Relaxed structures: R-3c RhF3(10-14) on C2/m MgV2O6(001)

2 cells of RhF3(10-14) on 4 of MgV2O6(001), with [20-2-1] along [010]; the film is strained by −3.4% and −4.5% in the plane and +3.7% along its normal. The learned potential PET-MAD placed the film on the substrate, for up to three pairs of terminations. DFT then relaxed up to 6 Å on each side of the interface, with the rest of the substrate held and the rest of the film rigid, and the same atoms of each slab alone.

The interface (108 F, 12 Mg, 72 O, 36 Rh and 24 V atoms), relaxed in r2SCAN+rVV10:
252
Lattice="-6.9376 0 0 0 -9.2424 0 0 0 57.6" pbc="T T F"
O -5.202 -8.192 6.857
O -1.734 -8.192 6.857
O -6.937 -3.571 6.857
O -3.468 -3.571 6.857
V -6.934 -7.957 7.504
V -3.466 -7.957 7.504
V -5.2 -3.336 7.504
V -1.731 -3.336 7.504
O -6.933 -6.405 7.981
O -3.464 -6.405 7.981
O -5.199 -1.784 7.981
O -1.73 -1.784 7.981
O -6.934 -8.873 8.903
O -3.466 -8.873 8.903
O -5.2 -4.252 8.903
O -1.731 -4.252 8.903
Mg -3.472 -5.304 9.666
Mg -0.003 -5.304 9.666
Mg -5.207 -0.683 9.666
Mg -1.738 -0.683 9.666
O -5.202 -6.439 10.37
O -1.733 -6.439 10.37
O -6.936 -1.818 10.37
O -3.468 -1.818 10.37
O -5.202 -8.888 11.408
O -1.733 -8.888 11.408
O -6.936 -4.267 11.408
O -3.467 -4.267 11.408
V -5.202 -7.269 11.814
V -1.733 -7.269 11.814
V -6.936 -2.647 11.814
V -3.467 -2.647 11.814
O -3.469 -7.018 12.36
O 0 -7.018 12.36
O -5.203 -2.397 12.36
O -1.734 -2.397 12.36
O -5.203 -5.579 13.108
O -1.734 -5.579 13.108
O -3.469 -0.958 13.108
O 0 -0.958 13.108
V -3.469 -5.316 13.642
V 0 -5.316 13.642
V -5.203 -0.694 13.642
V -1.734 -0.694 13.642
O -5.203 -8.306 14.038
O -1.734 -8.306 14.038
O -3.469 -3.685 14.038
O 0 -3.685 14.038
O -3.469 -6.146 15.099
O 0 -6.146 15.099
O -5.203 -1.525 15.099
O -1.734 -1.525 15.099
Mg -5.203 -7.28 15.773
Mg -1.734 -7.28 15.773
Mg -3.469 -2.659 15.773
Mg 0 -2.659 15.773
O -3.469 -8.414 16.446
O 0 -8.414 16.446
O -5.203 -3.792 16.446
O -1.734 -3.792 16.446
O -5.203 -6.253 17.508
O -1.734 -6.253 17.508
O -3.469 -1.632 17.508
O 0 -1.632 17.508
V -5.203 -4.623 17.904
V -1.734 -4.623 17.904
V -3.469 -0.001 17.904
V 0 -0.001 17.904
O -5.203 -8.981 18.437
O -1.734 -8.981 18.437
O -3.469 -4.359 18.437
O 0 -4.359 18.437
O -3.469 -7.541 19.186
O 0 -7.541 19.186
O -5.203 -2.92 19.186
O -1.734 -2.92 19.186
V -1.734 -7.291 19.703
V -6.934 -2.662 19.73
V -3.474 -2.696 19.732
V -5.205 -7.28 19.758
O -1.745 -5.665 20.123
O -3.488 -1.073 20.123
O -5.19 -5.676 20.215
O -0.008 -1.054 20.168
O -1.719 -8.12 21.135
O -6.91 -3.548 21.139
O -5.222 -8.132 21.182
O -3.495 -3.53 21.186
Mg -1.714 -4.641 21.795
Mg -3.512 -0.089 21.839
Mg -0.143 -9.225 21.93
Mg -5.205 -4.568 22.007
O -1.802 -1.07 22.617
O -5.401 -0.944 22.705
O -6.785 -5.736 22.77
O -3.632 -5.547 23.039
O -3.226 -8.076 23.308
O -1.553 -3.565 23.356
O -0.211 -8.103 23.672
O -5.628 -3.371 23.663
V -1.866 -2.097 23.972
V -5.373 -1.829 24.115
V -3.385 -6.747 24.192
V -6.879 -6.586 24.187
O -3.606 -1.958 24.423
O -1.643 -6.091 24.845
O -5.078 -7.036 24.929
O -0.448 -1.521 24.964
F -6.319 -5.182 25.627
F -5.189 -0.671 25.666
F -2.815 -7.915 25.811
F -1.907 -3.331 25.778
F -3.536 -5.494 26.679
F -0.065 -7.47 26.759
Rh -1.843 -6.6 26.823
Rh -5.319 -6.349 26.817
Rh -1.156 -1.998 26.921
F -6.33 -2.837 27.049
F -2.856 -0.973 27.006
Rh -4.631 -1.819 27.161
F -5.375 -0.272 28.044
F -5.582 -4.927 28.184
F -2.047 -3.153 28.249
F -2.18 -7.9 28.273
F -1.017 -5.545 28.407
F -4.509 -7.247 28.505
F -0.709 -0.937 28.659
F -4.297 -2.626 28.935
Rh -1.501 -8.781 29.835
Rh -4.966 -8.746 29.784
F -6.718 -7.853 29.777
F -3.28 -5.095 29.776
Rh -1.538 -4.175 29.805
F -3.24 -0.441 29.827
Rh -5.019 -4.191 29.874
F -6.746 -3.257 29.865
F -2.235 -7.238 30.802
F -5.704 -5.781 30.785
F -2.215 -2.632 30.811
F -5.639 -1.078 30.782
F -4.535 -8.073 31.629
F -1.075 -4.916 31.629
F -4.535 -3.452 31.629
F -1.075 -0.295 31.629
F -0.053 -7.379 32.557
Rh -5.258 -6.493 32.563
Rh -1.79 -6.491 32.562
F -3.527 -5.602 32.568
F -0.053 -2.757 32.557
Rh -5.258 -1.871 32.563
Rh -1.79 -1.87 32.562
F -3.527 -0.981 32.568
F -2.505 -8.066 33.5
F -5.983 -4.913 33.495
F -2.505 -3.444 33.5
F -5.983 -0.291 33.495
F -4.866 -7.227 34.359
F -1.388 -5.763 34.36
F -4.866 -2.605 34.359
F -1.388 -1.141 34.36
Rh -5.58 -8.802 35.292
Rh -2.111 -8.803 35.293
F -0.38 -7.913 35.298
F -3.843 -5.068 35.288
Rh -5.58 -4.181 35.292
Rh -2.111 -4.182 35.293
F -0.38 -3.291 35.298
F -3.843 -0.447 35.288
F -2.836 -7.223 36.225
F -6.295 -5.755 36.23
F -2.836 -2.602 36.225
F -6.295 -1.134 36.23
F -5.178 -8.073 37.09
F -1.718 -4.916 37.09
F -5.178 -3.452 37.09
F -1.718 -0.295 37.09
F -0.696 -7.379 38.018
Rh -5.901 -6.493 38.024
Rh -2.433 -6.491 38.023
F -4.17 -5.602 38.029
F -0.696 -2.757 38.018
Rh -5.901 -1.871 38.024
Rh -2.433 -1.87 38.023
F -4.17 -0.981 38.029
F -3.147 -8.066 38.961
F -6.626 -4.913 38.956
F -3.147 -3.444 38.961
F -6.626 -0.291 38.956
F -5.508 -7.227 39.82
F -2.031 -5.763 39.821
F -5.508 -2.605 39.82
F -2.031 -1.141 39.821
F -4.486 -5.068 40.749
F -4.486 -0.447 40.749
Rh -6.223 -8.802 40.753
Rh -2.753 -8.803 40.754
F -1.023 -7.913 40.759
Rh -6.223 -4.181 40.753
Rh -2.753 -4.182 40.754
F -1.023 -3.291 40.759
F -3.478 -7.223 41.686
F 0 -5.755 41.691
F -3.478 -2.602 41.686
F 0 -1.134 41.691
F -5.821 -8.073 42.551
F -2.361 -4.916 42.551
F -5.821 -3.452 42.551
F -2.361 -0.295 42.551
F -1.339 -7.379 43.479
Rh -6.544 -6.493 43.485
Rh -3.076 -6.491 43.484
F -4.813 -5.602 43.489
F -1.339 -2.757 43.479
Rh -6.544 -1.871 43.485
Rh -3.076 -1.87 43.484
F -4.813 -0.981 43.489
F -3.79 -8.066 44.422
F -0.331 -4.913 44.417
F -3.79 -3.444 44.422
F -0.331 -0.291 44.417
F -6.137 -7.225 45.269
F -2.67 -5.761 45.268
F -6.137 -2.604 45.269
F -2.67 -1.14 45.268
Rh -6.876 -8.793 46.211
Rh -3.405 -8.814 46.212
F -1.675 -7.901 46.225
F -5.144 -5.083 46.218
Rh -6.876 -4.172 46.211
Rh -3.405 -4.192 46.212
F -1.675 -3.279 46.225
F -5.144 -0.461 46.218
F -4.133 -7.284 47.194
F -0.659 -5.71 47.188
F -4.133 -2.663 47.194
F -0.659 -1.089 47.188
F -6.458 -8.082 48.017
F -2.985 -4.913 48.013
F -6.458 -3.46 48.017
F -2.985 -0.292 48.013
F -1.841 -7.43 49.043
Rh -3.573 -6.498 48.994
Rh -0.102 -6.489 48.991
F -5.309 -5.558 49.036
F -1.841 -2.808 49.043
Rh -3.573 -1.877 48.994
Rh -0.102 -1.868 48.991
F -5.309 -0.937 49.036
F -6.535 -7.287 50.599
F -3.079 -5.701 50.603
F -6.535 -2.666 50.599
F -3.079 -1.079 50.603

The strained slab of R-3c RhF3(10-14) alone (108 F and 36 Rh atoms), relaxed in r2SCAN+rVV10:
144
Lattice="-6.9376 0 0 0 -9.2424 0 0 0 38.4" pbc="T T F"
F -2.005 -7.32 6.64
F -5.473 -5.656 6.64
F -2.005 -2.698 6.64
F -5.473 -1.035 6.64
F -6.7 -7.415 8.215
Rh -4.975 -6.474 8.244
Rh -1.505 -6.502 8.244
F -3.232 -5.562 8.215
F -6.7 -2.793 8.215
Rh -4.974 -1.853 8.244
Rh -1.506 -1.881 8.244
F -3.232 -0.94 8.216
F -2.101 -8.062 9.215
F -5.572 -4.915 9.215
F -2.102 -3.44 9.215
F -5.572 -0.294 9.215
F -4.424 -7.262 10.047
F -0.953 -5.715 10.047
F -4.422 -2.641 10.047
F -0.954 -1.094 10.047
Rh -5.137 -8.81 11.013
Rh -1.669 -8.789 11.012
F -6.87 -7.898 11.011
F -3.401 -5.08 11.009
Rh -5.137 -4.189 11.013
Rh -1.669 -4.168 11.012
F -6.87 -3.277 11.011
F -3.401 -0.458 11.009
F -2.404 -7.216 11.95
F -5.87 -5.761 11.951
F -2.404 -2.595 11.95
F -5.871 -1.14 11.951
F -4.734 -8.07 12.802
F -1.274 -4.913 12.801
F -4.734 -3.449 12.802
F -1.274 -0.292 12.801
F -0.252 -7.376 13.73
Rh -5.457 -6.49 13.735
Rh -1.989 -6.488 13.734
F -3.726 -5.599 13.74
F -0.252 -2.754 13.73
Rh -5.457 -1.868 13.735
Rh -1.989 -1.867 13.734
F -3.726 -0.978 13.74
F -2.703 -8.062 14.672
F -6.182 -4.909 14.667
F -2.703 -3.441 14.672
F -6.182 -0.288 14.667
F -5.064 -7.224 15.532
F -1.586 -5.759 15.532
F -5.064 -2.602 15.532
F -1.586 -1.138 15.532
Rh -5.779 -8.799 16.465
Rh -2.309 -8.8 16.466
F -0.578 -7.91 16.47
F -4.042 -5.065 16.46
Rh -5.779 -4.177 16.465
Rh -2.309 -4.179 16.466
F -0.578 -3.288 16.47
F -4.042 -0.444 16.46
F -3.034 -7.22 17.398
F -6.493 -5.752 17.402
F -3.034 -2.599 17.398
F -6.493 -1.131 17.402
F -5.377 -8.07 18.263
F -1.917 -4.913 18.262
F -5.377 -3.449 18.263
F -1.917 -0.292 18.262
F -0.894 -7.376 19.191
Rh -6.099 -6.49 19.196
Rh -2.631 -6.488 19.195
F -4.369 -5.599 19.201
F -0.894 -2.754 19.191
Rh -6.099 -1.868 19.196
Rh -2.631 -1.867 19.195
F -4.369 -0.978 19.201
F -3.346 -8.062 20.133
F -6.824 -4.909 20.128
F -3.346 -3.441 20.133
F -6.824 -0.288 20.128
F -5.707 -7.224 20.993
F -2.229 -5.759 20.993
F -5.707 -2.602 20.993
F -2.229 -1.138 20.993
Rh -6.422 -8.799 21.926
Rh -2.952 -8.8 21.927
F -1.221 -7.91 21.931
F -4.684 -5.065 21.921
Rh -6.422 -4.177 21.926
Rh -2.952 -4.179 21.927
F -1.221 -3.288 21.931
F -4.684 -0.444 21.921
F -3.677 -7.22 22.859
F -0.199 -5.752 22.863
F -3.677 -2.599 22.859
F -0.199 -1.131 22.863
F -6.019 -8.07 23.724
F -2.559 -4.913 23.723
F -6.019 -3.449 23.724
F -2.559 -0.292 23.723
F -1.537 -7.376 24.652
Rh -6.742 -6.49 24.657
Rh -3.274 -6.488 24.656
F -5.011 -5.599 24.662
F -1.537 -2.754 24.652
Rh -6.742 -1.868 24.657
Rh -3.274 -1.867 24.656
F -5.011 -0.978 24.662
F -3.989 -8.062 25.594
F -0.53 -4.909 25.589
F -3.989 -3.441 25.594
F -0.53 -0.288 25.589
F -6.336 -7.222 26.442
F -2.868 -5.758 26.441
F -6.336 -2.601 26.442
F -2.868 -1.137 26.441
Rh -3.604 -8.811 27.384
Rh -0.137 -8.79 27.383
F -1.874 -7.897 27.397
F -5.342 -5.08 27.391
Rh -3.604 -4.189 27.384
Rh -0.137 -4.169 27.383
F -1.874 -3.276 27.397
F -5.342 -0.458 27.391
F -4.332 -7.281 28.367
F -0.858 -5.707 28.36
F -4.332 -2.66 28.367
F -0.858 -1.086 28.36
F -6.657 -8.078 29.189
F -3.183 -4.91 29.186
F -6.657 -3.457 29.189
F -3.183 -0.289 29.186
F -2.039 -7.426 30.216
Rh -3.771 -6.495 30.166
Rh -0.3 -6.486 30.163
F -5.507 -5.555 30.208
F -2.039 -2.805 30.216
Rh -3.771 -1.874 30.166
Rh -0.3 -1.865 30.163
F -5.507 -0.933 30.208
F -6.733 -7.284 31.772
F -3.277 -5.697 31.776
F -6.733 -2.663 31.772
F -3.277 -1.076 31.776
